Relaxed structures: I41/amd TiO2(112) on Fd-3m La2Sn2O7(100)

2 cells of TiO2(112) on 1 of La2Sn2O7(100), with [3-1-1] along [011]; the film is strained by +0.0% and −2.0% in the plane and +1.2% along its normal. The learned potential PET-MAD placed the film on the substrate, for up to three pairs of terminations. DFT then relaxed up to 6 Å on each side of the interface, with the rest of the substrate held and the rest of the film rigid, and the same atoms of each slab alone.

The strained slab of I41/amd TiO2(112) alone (64 O and 32 Ti atoms), relaxed in r2SCAN+rVV10:
96
Lattice="7.5693 0 0 0 7.5693 0 0 0 32" pbc="T T F"
O 6.237 2.53 6.821
O 3.533 3.609 6.819
O 2.453 6.314 6.821
O 7.318 7.393 6.819
Ti 7.249 1.413 7.809
Ti 4.646 2.595 7.809
Ti 3.465 5.198 7.809
Ti 0.862 6.379 7.809
O 1.118 0.213 8.859
O 5.844 1.153 8.855
O 4.903 3.998 8.859
O 2.059 4.938 8.855
O 3.416 1.63 9.047
O 0.644 2.642 9.047
O 7.2 5.415 9.047
O 4.429 6.427 9.047
Ti 4.575 0.496 10.115
Ti 1.778 1.484 10.116
Ti 0.791 4.281 10.116
Ti 5.563 5.268 10.116
O 2.986 0.244 11.103
O 2.028 3.072 11.105
O 6.771 4.028 11.103
O 5.813 6.857 11.105
O 0.584 0.758 11.479
O 5.304 1.691 11.474
O 4.369 4.543 11.479
O 1.52 5.476 11.474
Ti 6.487 0.47 12.46
Ti 5.589 3.355 12.458
Ti 2.702 4.255 12.46
Ti 1.804 7.14 12.458
O 6.739 2.113 13.463
O 3.941 3.092 13.453
O 2.955 5.897 13.463
O 0.157 6.876 13.453
O 2.532 0.735 13.819
O 1.541 3.534 13.826
O 6.317 4.52 13.819
O 5.326 7.319 13.826
Ti 2.787 2.373 14.819
Ti 7.469 3.272 14.82
Ti 6.571 6.157 14.819
Ti 3.685 7.057 14.82
O 3.937 1.13 15.823
O 1.139 2.109 15.814
O 0.153 4.915 15.823
O 4.924 5.894 15.814
O 6.308 2.552 16.187
O 3.515 3.537 16.18
O 2.524 6.336 16.187
O 7.299 7.322 16.18
Ti 7.554 1.39 17.179
Ti 4.667 2.289 17.181
Ti 3.769 5.175 17.179
Ti 0.883 6.074 17.181
O 1.135 0.147 18.184
O 5.907 1.127 18.174
O 4.92 3.932 18.184
O 2.122 4.911 18.174
O 3.506 1.569 18.547
O 0.713 2.554 18.54
O 7.291 5.354 18.547
O 4.497 6.339 18.54
Ti 4.752 0.407 19.54
Ti 1.865 1.307 19.541
Ti 0.967 4.192 19.54
Ti 5.65 5.091 19.541
O 3.08 0.127 20.52
O 2.144 2.978 20.524
O 6.865 3.911 20.52
O 5.929 6.763 20.524
O 0.678 0.643 20.897
O 5.42 1.597 20.892
O 4.463 4.428 20.897
O 1.635 5.381 20.892
Ti 6.659 0.404 21.881
Ti 5.654 3.182 21.881
Ti 2.875 4.188 21.881
Ti 1.869 6.967 21.881
O 6.814 2.028 22.942
O 4.031 3.028 22.939
O 3.029 5.812 22.942
O 0.246 6.812 22.939
O 2.541 0.655 23.151
O 1.618 3.52 23.153
O 6.325 4.44 23.151
O 5.403 7.305 23.153
Ti 2.793 2.072 24.182
Ti 0.2 3.265 24.181
Ti 6.578 5.857 24.182
Ti 3.984 7.05 24.181
O 3.919 1.073 25.177
O 1.202 2.141 25.179
O 0.135 4.858 25.177
O 4.986 5.926 25.179

The interface (14 La, 113 O, 14 Sn and 32 Ti atoms), relaxed in r2SCAN+rVV10:
173
Lattice="7.5693 0 0 0 7.5693 0 0 0 53.76" pbc="T T F"
O 2.371 5.312 7.014
La 0.355 5.143 8.23
Sn 3.703 5.51 8.399
O 5.357 4.564 8.981
O 4.165 7.289 9.086
O 0.045 7.038 9.258
O 2.5 2.347 9.594
O 2.227 5.332 9.721
O 0.009 3.722 10.087
La 2.046 0.318 10.387
La 5.886 7.566 10.717
Sn 1.935 3.702 10.924
Sn 5.741 3.844 10.895
O 3.889 3.81 11.717
O 3.84 0.027 12.006
O 6.057 2.164 11.975
O 6.036 5.465 12.02
O 1.599 2.163 12.208
O 1.573 5.165 12.289
O 0.005 0 12.62
La 3.709 5.725 13.405
La 3.775 1.84 13.456
Sn 0.015 1.865 13.476
Sn 0.011 5.699 13.47
O 0 3.785 14.31
O 1.554 1.554 14.788
O 6.015 1.554 14.788
O 3.785 3.785 14.788
O 1.554 6.015 14.788
O 6.015 6.015 14.788
O 3.785 0 15.267
Sn 1.892 0 16.127
Sn 5.677 0 16.127
La 1.892 3.785 16.127
La 5.677 3.785 16.127
O 0 0 16.986
O 2.23 1.554 17.465
O 5.339 1.554 17.465
O 0 3.785 17.465
O 2.23 6.015 17.465
O 5.339 6.015 17.465
O 3.785 3.785 17.943
La 0 1.892 18.803
Sn 3.785 1.892 18.803
La 0 5.677 18.803
Sn 3.785 5.677 18.803
O 3.785 0 19.663
O 0 0 20.141
O 2.23 2.23 20.141
O 5.339 2.23 20.141
O 2.23 5.339 20.141
O 5.339 5.339 20.141
O 0 3.785 20.619
La 1.936 0.036 21.472
La 5.631 0.071 21.501
Sn 1.919 3.77 21.451
Sn 5.649 3.761 21.471
O 3.776 3.785 22.311
O 1.588 2.201 22.718
O 6.121 2.213 22.732
O 1.632 5.334 22.911
O 5.884 5.331 22.865
O 3.775 7.55 22.91
O 7.522 7.483 23.183
Sn 0.076 1.833 24.05
Sn 7.516 5.616 23.965
La 3.767 5.548 24.18
La 3.53 1.773 24.505
O 0.075 3.786 24.796
O 1.505 1.232 25.275
O 6.088 1.528 25.411
O 4.353 3.805 25.517
O 6.803 6.001 25.83
O 4.062 7.265 25.908
Sn 5.846 7.53 26.644
La 6.192 3.619 26.659
O 6.341 1.375 28.051
O 5.496 6.028 28.292
O 1.407 2.52 28.42
O 4.208 3.481 28.401
O 0.567 7.065 28.473
Ti 0.246 1.29 29.16
Ti 2.99 2.43 29.391
Ti 4.29 5.035 29.435
Ti 7.048 6.148 29.523
O 1.892 1.029 30.336
O 2.917 3.842 30.455
O 5.694 4.773 30.456
O 6.699 7.563 30.497
O 4.323 1.452 30.592
O 0.589 5.112 30.637
O 3.298 6.254 30.578
O 7.083 2.441 30.651
Ti 3.067 0.387 31.581
Ti 5.912 1.228 31.713
Ti 6.943 3.992 31.731
Ti 2.2 5.093 31.738
O 1.897 6.681 32.644
O 4.733 0.041 32.662
O 5.689 2.848 32.694
O 0.97 3.85 32.707
O 2.408 1.504 33.041
O 7.14 0.558 33.086
O 3.362 4.348 33.063
O 6.209 5.253 33.069
Ti 1.235 0.262 34.042
Ti 2.134 3.149 34.043
Ti 5.019 4.047 34.042
Ti 5.919 6.933 34.043
O 0.971 1.91 35.036
O 3.777 2.896 35.046
O 4.756 5.694 35.036
O 7.561 6.681 35.046
O 5.199 0.525 35.41
O 6.184 3.319 35.403
O 1.414 4.31 35.41
O 2.399 7.104 35.403
Ti 4.936 2.166 36.404
Ti 0.252 3.064 36.402
Ti 1.151 5.951 36.404
Ti 4.037 6.849 36.402
O 3.773 0.927 37.397
O 6.579 1.914 37.407
O 7.558 4.712 37.397
O 2.794 5.698 37.407
O 1.417 2.336 37.763
O 4.216 3.327 37.77
O 5.201 6.121 37.763
O 0.431 7.112 37.77
Ti 0.169 1.184 38.764
Ti 3.054 2.082 38.763
Ti 3.953 4.968 38.764
Ti 6.839 5.867 38.763
O 1.812 0.931 39.767
O 2.791 3.729 39.757
O 5.596 4.716 39.767
O 6.575 7.514 39.757
O 4.218 1.354 40.123
O 7.018 2.345 40.131
O 0.434 5.138 40.123
O 3.233 6.129 40.131
Ti 2.971 0.201 41.125
Ti 5.856 1.099 41.123
Ti 6.755 3.986 41.125
Ti 2.072 4.884 41.123
O 5.575 2.771 42.103
O 0.858 3.707 42.107
O 1.791 6.556 42.103
O 4.643 7.491 42.107
O 7.046 0.431 42.476
O 2.307 1.388 42.48
O 3.261 4.216 42.476
O 6.092 5.173 42.48
Ti 1.062 0.197 43.465
Ti 2.068 2.976 43.464
Ti 4.846 3.982 43.465
Ti 5.852 6.761 43.464
O 0.907 1.82 44.523
O 3.692 2.822 44.525
O 4.692 5.605 44.523
O 7.477 6.607 44.525
O 5.184 0.448 44.736
O 6.104 3.31 44.734
O 1.4 4.233 44.736
O 2.319 7.095 44.734
Ti 4.929 1.867 45.765
Ti 7.521 3.058 45.765
Ti 1.145 5.651 45.765
Ti 3.737 6.843 45.765
O 3.805 0.865 46.763
O 6.522 1.932 46.761
O 0.02 4.649 46.763
O 2.737 5.716 46.761

The interface (14 La, 113 O, 14 Sn and 32 Ti atoms), relaxed in r2SCAN+rVV10:
173
Lattice="7.5693 0 0 0 7.5693 0 0 0 51.2" pbc="T T F"
Sn 3.788 1.858 6.564
La 7.564 5.153 6.593
O 3.788 7.557 7.125
O 7.568 7.235 7.355
O 2.194 2.33 7.603
O 5.38 2.328 7.608
O 1.998 5.298 7.648
O 5.567 5.295 7.648
O 0 3.703 8.393
La 1.86 7.494 8.69
La 5.706 7.495 8.696
Sn 1.9 3.805 9.034
Sn 5.671 3.805 9.037
O 3.785 3.799 9.839
O 3.782 7.556 10.159
O 1.6 2.229 10.328
O 5.968 2.231 10.329
O 1.589 5.351 10.359
O 5.979 5.352 10.356
O 7.565 0.002 10.717
Sn -0.001 1.875 11.59
La 3.782 1.855 11.554
Sn 0 5.702 11.612
La 3.783 5.716 11.578
O 0 3.785 12.475
O 1.554 1.554 12.953
O 6.015 1.554 12.953
O 3.785 3.785 12.953
O 1.554 6.015 12.953
O 6.015 6.015 12.953
O 3.785 0 13.431
Sn 1.892 0 14.291
Sn 5.677 0 14.291
La 1.892 3.785 14.291
La 5.677 3.785 14.291
O 0 0 15.151
O 2.23 1.554 15.629
O 5.339 1.554 15.629
O 0 3.785 15.629
O 2.23 6.015 15.629
O 5.339 6.015 15.629
O 3.785 3.785 16.107
La 0 1.892 16.967
Sn 3.785 1.892 16.967
La 0 5.677 16.967
Sn 3.785 5.677 16.967
O 3.785 0 17.827
O 0 0 18.305
O 2.23 2.23 18.305
O 5.339 2.23 18.305
O 2.23 5.339 18.305
O 5.339 5.339 18.305
O 0 3.785 18.784
La 5.655 0.008 19.648
Sn 1.897 3.764 19.641
Sn 5.681 3.772 19.616
La 1.937 7.549 19.665
O 3.797 3.76 20.559
O 6.022 2.192 20.894
O 1.606 5.342 20.928
O 6.028 5.333 20.91
O 1.602 2.167 20.981
O 3.813 0.004 21.152
O 0.015 7.527 21.395
Sn 7.559 1.817 22.236
Sn 0.041 5.637 22.213
La 3.801 1.992 22.419
La 3.928 5.548 22.358
O 0.156 3.726 22.888
O 5.971 1.698 23.527
O 1.709 6.035 23.511
O 6.148 5.827 23.621
O 1.409 1.369 23.783
O 4.129 3.795 23.826
La 6.197 3.702 24.618
Sn 1.492 7.342 24.897
O 3.2 0.292 25.868
O 7.428 7.201 26.215
O 1.765 5.562 26.338
O 5.595 1.979 26.421
O 2.667 2.856 26.414
Ti 3.779 1.504 27.021
Ti 2.837 4.386 27.339
Ti 6.657 0.924 27.382
Ti 0.283 5.714 27.535
O 5.203 0.312 28.218
O 4.166 3.193 28.342
O 6.558 4.592 28.367
O 0.143 1.965 28.522
O 1.439 4.423 28.482
O 3.847 5.66 28.519
O 2.78 0.833 28.599
O 0.274 7.022 28.677
Ti 4.862 4.368 29.484
Ti 4.089 7.265 29.635
Ti 1.272 0.707 29.697
Ti 0.19 3.548 29.671
O 1.415 2.351 30.612
O 6.171 3.281 30.57
O 5.265 6.106 30.585
O 2.434 7.026 30.621
O 4.759 0.949 30.961
O 3.775 3.767 31.002
O 0.904 4.712 31.028
O 0.054 0.067 31.122
Ti 5.015 2.588 31.986
Ti 2.129 3.488 31.987
Ti 1.231 6.373 31.986
Ti 5.913 7.272 31.987
O 6.166 1.346 32.99
O 3.368 2.325 32.98
O 2.381 5.13 32.99
O 7.153 6.109 32.98
O 5.743 3.753 33.347
O 1.959 7.537 33.347
O 0.968 2.768 33.354
O 4.752 6.552 33.354
Ti 2.213 1.606 34.346
Ti 6.896 2.505 34.348
Ti 5.998 5.391 34.346
Ti 3.111 6.29 34.348
O 0.566 1.342 35.341
O 4.351 5.127 35.341
O 3.364 0.363 35.351
O 7.149 4.148 35.351
O 5.735 1.785 35.714
O 2.941 2.77 35.707
O 1.95 5.57 35.714
O 6.726 6.555 35.707
Ti 6.981 0.623 36.707
Ti 4.094 1.522 36.708
Ti 3.196 4.408 36.707
Ti 0.309 5.307 36.708
O 5.333 0.36 37.701
O 4.347 3.165 37.711
O 1.549 4.144 37.701
O 0.562 6.95 37.711
O 2.933 0.802 38.075
O 0.139 1.788 38.068
O 6.717 4.587 38.075
O 3.924 5.572 38.068
Ti 1.292 0.54 39.069
Ti 0.394 3.425 39.067
Ti 5.077 4.325 39.069
Ti 4.178 7.21 39.067
O 6.291 3.145 40.047
O 2.507 6.929 40.047
O 1.571 2.212 40.051
O 5.356 5.996 40.051
O 4.847 0.83 40.42
O 3.889 3.661 40.424
O 1.062 4.615 40.42
O 0.105 7.446 40.424
Ti 5.081 2.416 41.409
Ti 2.301 3.421 41.408
Ti 1.296 6.2 41.409
Ti 6.086 7.206 41.408
O 6.24 1.261 42.469
O 3.457 2.261 42.467
O 2.456 5.046 42.469
O 7.242 6.045 42.467
O 1.045 2.753 42.68
O 5.752 3.673 42.678
O 4.829 6.538 42.68
O 1.967 7.458 42.678
Ti 2.22 1.306 43.709
Ti 7.196 2.498 43.709
Ti 6.004 5.09 43.709
Ti 3.411 6.283 43.709
O 3.346 0.307 44.705
O 0.628 1.374 44.707
O 7.13 4.091 44.705
O 4.413 5.159 44.707

The slab of Fd-3m La2Sn2O7(100) alone (14 La, 49 O and 14 Sn atoms), relaxed in r2SCAN+rVV10:
77
Lattice="7.5693 0 0 0 7.5693 0 0 0 32" pbc="T T F"
Sn 3.788 1.858 6.958
La 7.564 5.153 6.987
O 3.788 7.557 7.518
O 7.568 7.235 7.748
O 2.194 2.33 7.996
O 5.38 2.328 8.001
O 1.998 5.298 8.041
O 5.567 5.295 8.042
O 0 3.703 8.786
La 1.86 7.494 9.083
La 5.706 7.495 9.089
Sn 1.9 3.805 9.428
Sn 5.671 3.805 9.43
O 3.785 3.799 10.233
O 3.782 7.556 10.552
O 1.6 2.229 10.721
O 5.968 2.231 10.722
O 5.979 5.352 10.75
O 1.589 5.351 10.752
O 7.565 0.002 11.111
La 3.782 1.855 11.947
Sn -0.001 1.875 11.983
Sn 0 5.702 12.005
La 3.783 5.716 11.972
O 0 3.785 12.868
O 1.554 1.554 13.346
O 6.015 1.554 13.346
O 3.785 3.785 13.346
O 1.554 6.015 13.346
O 6.015 6.015 13.346
O 3.785 0 13.824
Sn 1.892 0 14.684
Sn 5.677 0 14.684
La 1.892 3.785 14.684
La 5.677 3.785 14.684
O 0 0 15.544
O 2.23 1.554 16.022
O 5.339 1.554 16.022
O 0 3.785 16.022
O 2.23 6.015 16.022
O 5.339 6.015 16.022
O 3.785 3.785 16.5
La 0 1.892 17.36
Sn 3.785 1.892 17.36
La 0 5.677 17.36
Sn 3.785 5.677 17.36
O 3.785 0 18.221
O 0 0 18.699
O 2.23 2.23 18.699
O 5.339 2.23 18.699
O 2.23 5.339 18.699
O 5.339 5.339 18.699
O 0 3.785 19.177
La 5.554 0 19.917
Sn 5.682 3.785 20.015
La 1.932 0 20.081
Sn 1.911 3.785 20.058
O 3.824 3.785 20.915
O 6.061 2.099 21.241
O 6.061 5.47 21.241
O 3.807 0 21.386
O 1.551 2.209 21.388
O 1.551 5.361 21.388
O 0.568 0 22.484
Sn 7.512 1.94 22.653
Sn 7.512 5.629 22.653
La 3.894 1.936 22.87
La 3.894 5.633 22.87
O 7.487 3.785 23.222
O 5.964 1.747 23.97
O 5.964 5.822 23.97
O 3.401 0 24.213
O 4.117 3.785 24.247
Sn 1.492 0 24.493
O 1.119 1.872 24.499
O 1.119 5.697 24.499
La 6.15 3.785 25.076
